Relaxed structures: I-42d AgGaS2(110) on Fm-3m CaF2(110)

2 cells of AgGaS2(110) on 4 of CaF2(110), with [1-1-1] along [1-1-2]; the film is strained by +3.8% and −4.0% in the plane and +0.6% along its normal. The learned potential PET-MAD placed the film on the substrate, for up to three pairs of terminations. DFT then relaxed up to 6 Å on each side of the interface, with the rest of the substrate held and the rest of the film rigid, and the same atoms of each slab alone.

The interface (22 Ag, 40 Ca, 80 F, 22 Ga and 44 S atoms), relaxed in r2SCAN+rVV10:
208
Lattice="3.8374 5.4269 0 -11.5121 5.4269 0 0 0 56" pbc="T T F"
F 0.003 1.426 7.522
F -7.671 4 7.53
F -3.834 4 7.53
F 0.003 4 7.53
F -7.672 6.853 7.522
F -3.835 6.853 7.522
F 0.003 6.853 7.522
F -7.671 9.427 7.53
Ca -5.753 2.713 7.71
Ca -1.916 2.713 7.71
Ca -9.591 8.14 7.71
Ca -5.753 8.14 7.71
Ca 0.001 0 9.382
Ca -7.673 5.427 9.382
Ca -3.836 5.427 9.382
Ca 0.001 5.427 9.382
F -1.917 1.349 9.485
F -5.754 4.078 9.486
F -1.916 4.078 9.486
F 1.921 4.078 9.486
F -9.591 6.775 9.485
F -5.754 6.775 9.485
F -1.917 6.775 9.485
F -5.754 9.505 9.486
F 0.001 1.355 11.368
Ca -5.755 2.713 11.404
Ca -1.918 2.713 11.404
Ca 1.919 2.713 11.404
F -7.674 4.071 11.369
F -3.836 4.071 11.369
F 0.001 4.071 11.369
F -7.673 6.782 11.368
F -3.836 6.782 11.368
F 0.001 6.782 11.368
Ca -5.755 8.14 11.404
F -7.674 9.498 11.369
Ca 0 0 13.298
F -1.919 1.357 13.298
F -5.756 4.07 13.298
F -1.919 4.07 13.298
F 1.919 4.07 13.298
Ca -7.675 5.427 13.298
Ca -3.837 5.427 13.298
Ca 0 5.427 13.298
F -9.593 6.784 13.298
F -5.756 6.784 13.298
F -1.919 6.784 13.298
F -5.756 9.497 13.298
F 0 1.357 15.217
Ca -5.756 2.713 15.217
Ca -1.919 2.713 15.217
Ca 1.919 2.713 15.217
F -7.675 4.07 15.217
F -3.837 4.07 15.217
F 0 4.07 15.217
F -7.675 6.784 15.217
F -3.837 6.784 15.217
F 0 6.784 15.217
Ca -5.756 8.14 15.217
F -7.675 9.497 15.217
Ca 0 0 17.136
F -1.919 1.357 17.136
F -5.756 4.07 17.136
F -1.919 4.07 17.136
F 1.919 4.07 17.136
Ca -7.675 5.427 17.136
Ca -3.837 5.427 17.136
Ca 0 5.427 17.136
F -9.593 6.784 17.136
F -5.756 6.784 17.136
F -1.919 6.784 17.136
F -5.756 9.497 17.136
F 0 1.357 19.054
Ca -5.756 2.713 19.054
Ca -1.919 2.713 19.054
Ca 1.919 2.713 19.054
F -7.675 4.07 19.054
F -3.837 4.07 19.054
F 0 4.07 19.054
F -7.675 6.784 19.054
F -3.837 6.784 19.054
F 0 6.784 19.054
Ca -5.756 8.14 19.054
F -7.675 9.497 19.054
Ca -7.652 5.429 20.948
F -5.767 6.805 20.948
F -1.915 1.332 20.969
F -1.86 4.046 20.988
F 1.918 4.049 20.967
F -5.754 4.097 20.954
Ca -3.827 5.424 20.976
Ca -0.008 5.423 20.997
Ca 3.81 5.43 20.964
F -9.541 6.776 20.978
F -1.969 6.8 20.982
F -5.813 9.515 20.967
F 0.107 1.365 22.844
F -7.766 4.046 22.803
F -3.734 4.025 22.811
F -0.092 6.814 22.832
Ca -5.791 8.188 22.829
Ca -1.907 2.601 22.926
Ca -5.763 2.8 22.89
F -3.966 6.795 22.934
Ca -9.565 8.102 22.856
F 0.091 4.041 22.989
F -7.574 6.77 22.962
F -7.776 9.507 22.973
F 1.904 6.061 24.239
F -5.74 4.719 24.259
Ca -7.807 5.298 24.74
Ca -3.684 5.382 24.704
F -1.948 6.841 24.678
F -5.808 9.476 24.722
F -1.937 3.974 24.774
Ca -11.362 5.539 24.797
Ca -0.181 5.452 24.786
F -9.517 6.813 24.776
F -4.691 6.814 26.125
F 0.933 4.131 26.225
S -1.116 1.204 27.142
S -6.837 4.059 27.124
S -7.879 8.459 27.538
S -2.087 5.779 27.593
Ga -3.725 7.443 27.597
Ga 1.971 4.611 27.71
Ag -2.368 3.244 27.898
Ag -8.172 5.967 28.03
Ag -0.142 1.901 29.339
Ag -5.836 4.648 29.372
S -5.04 7.106 29.414
S 0.663 4.342 29.523
Ga -6.719 8.646 29.494
Ga -0.968 5.94 29.57
S -4.113 2.708 29.703
S -9.924 5.42 29.749
S -2.218 5.435 31.413
S -7.929 8.125 31.376
Ga -2.917 3.256 31.57
Ga -8.668 5.965 31.575
S -1.228 1.73 31.702
S -6.973 4.445 31.692
Ag 1.971 4.706 31.703
Ag -3.858 7.447 31.666
S -4.133 3.059 33.482
S -9.889 5.773 33.482
Ga -0.04 1.897 33.635
Ga -5.796 4.61 33.635
Ag -0.991 6.032 33.573
Ag -6.747 8.745 33.573
S 0.678 4.072 33.785
S -5.078 6.786 33.785
S -1.243 1.36 35.496
S -6.999 4.074 35.496
Ga 1.88 4.61 35.647
Ga -3.876 7.323 35.647
Ag -2.911 3.322 35.706
Ag -8.667 6.036 35.706
S -2.213 5.773 35.798
S -7.969 8.486 35.798
S 0.664 4.416 37.56
S -5.092 7.129 37.56
Ag -0.031 1.962 37.652
Ag -5.787 4.675 37.652
Ga -0.999 5.967 37.714
Ga -6.755 8.68 37.714
S -4.118 2.716 37.864
S -9.874 5.429 37.864
S -2.203 5.43 39.575
S -7.958 8.144 39.575
Ga -2.916 3.253 39.725
Ga -8.672 5.966 39.725
Ag 1.886 4.679 39.784
Ag -3.87 7.393 39.784
S -1.253 1.703 39.877
S -7.009 4.416 39.877
S -4.133 3.059 41.639
S -9.889 5.773 41.639
Ag -0.991 6.032 41.73
Ag -6.747 8.745 41.73
Ga -0.04 1.897 41.792
Ga -5.796 4.61 41.792
S 0.678 4.072 41.942
S -5.078 6.786 41.942
S -1.231 1.362 43.679
S -6.987 4.075 43.679
Ag -2.889 3.358 43.846
Ga 1.881 4.607 43.798
Ag -8.645 6.071 43.846
Ga -3.875 7.32 43.798
S -2.189 5.8 43.951
S -7.945 8.514 43.951
S 0.622 4.372 45.677
S -5.134 7.085 45.677
Ga -0.971 6.003 45.887
Ga -6.727 8.716 45.887
Ag -0.277 1.939 46.026
S -4.147 2.785 46.005
Ag -6.033 4.652 46.026
S -9.903 5.498 46.005
Ga -2.448 3.27 47.404
Ga -8.204 5.984 47.404
Ag 2.231 5.04 47.471
Ag -3.525 7.753 47.471
S -2.149 5.474 47.739
S -7.905 8.188 47.739
S -1.189 1.832 48.414
S -6.945 4.545 48.414

The strained slab of I-42d AgGaS2(110) alone (22 Ag, 22 Ga and 44 S atoms), relaxed in r2SCAN+rVV10:
88
Lattice="3.8374 5.4269 0 -11.5121 5.4269 0 0 0 34.56" pbc="T T F"
S -1.213 1.37 6.567
S -6.969 4.084 6.567
S -2.139 5.843 7.187
S -7.895 8.556 7.187
Ag -2.499 3.295 7.516
Ga 2.269 4.907 7.549
Ag -8.255 6.008 7.516
Ga -3.487 7.62 7.549
Ag -0.199 1.863 8.818
Ag -5.954 4.576 8.818
S 0.661 4.352 9.015
S -5.095 7.066 9.015
Ga -0.972 5.951 9.129
Ga -6.728 8.664 9.129
S -4.166 2.724 9.338
S -9.922 5.438 9.338
S -2.204 5.439 10.992
S -7.96 8.152 10.992
Ga -2.911 3.268 11.162
Ga -8.667 5.982 11.162
S -1.211 1.747 11.255
S -6.967 4.46 11.255
Ag 1.902 4.735 11.252
Ag -3.854 7.448 11.252
S -4.133 3.055 13.063
S -9.889 5.769 13.063
Ga -0.04 1.893 13.216
Ga -5.796 4.606 13.216
Ag -0.991 6.028 13.154
Ag -6.747 8.741 13.154
S 0.678 4.068 13.366
S -5.078 6.782 13.366
S -1.243 1.356 15.077
S -6.999 4.069 15.077
Ga 1.88 4.606 15.228
Ga -3.876 7.319 15.228
Ag -2.911 3.318 15.287
Ag -8.667 6.032 15.287
S -2.213 5.769 15.379
S -7.969 8.482 15.379
S 0.664 4.412 17.142
S -5.092 7.125 17.142
Ag -0.031 1.957 17.233
Ag -5.787 4.671 17.233
Ga -0.999 5.963 17.295
Ga -6.755 8.676 17.295
S -4.119 2.711 17.445
S -9.875 5.425 17.445
S -2.203 5.426 19.156
S -7.959 8.14 19.156
Ga -2.917 3.249 19.306
Ga -8.672 5.962 19.306
Ag 1.885 4.675 19.366
Ag -3.871 7.388 19.366
S -1.253 1.699 19.458
S -7.01 4.412 19.458
S -4.133 3.055 21.22
S -9.889 5.769 21.22
Ag -0.991 6.028 21.312
Ag -6.747 8.741 21.312
Ga -0.04 1.893 21.373
Ga -5.796 4.606 21.373
S 0.678 4.068 21.524
S -5.078 6.782 21.524
S -1.231 1.358 23.261
S -6.987 4.071 23.261
Ag -2.889 3.354 23.427
Ga 1.881 4.603 23.379
Ag -8.645 6.067 23.427
Ga -3.875 7.316 23.379
S -2.189 5.796 23.532
S -7.945 8.51 23.532
S 0.622 4.367 25.259
S -5.134 7.081 25.259
Ga -0.972 5.999 25.468
Ga -6.727 8.712 25.468
Ag -0.277 1.935 25.607
S -4.147 2.781 25.586
Ag -6.033 4.648 25.607
S -9.903 5.494 25.586
Ga -2.449 3.266 26.986
Ga -8.205 5.98 26.986
Ag 2.231 5.035 27.052
Ag -3.525 7.749 27.052
S -2.149 5.47 27.32
S -7.905 8.184 27.32
S -1.189 1.828 27.995
S -6.945 4.541 27.995
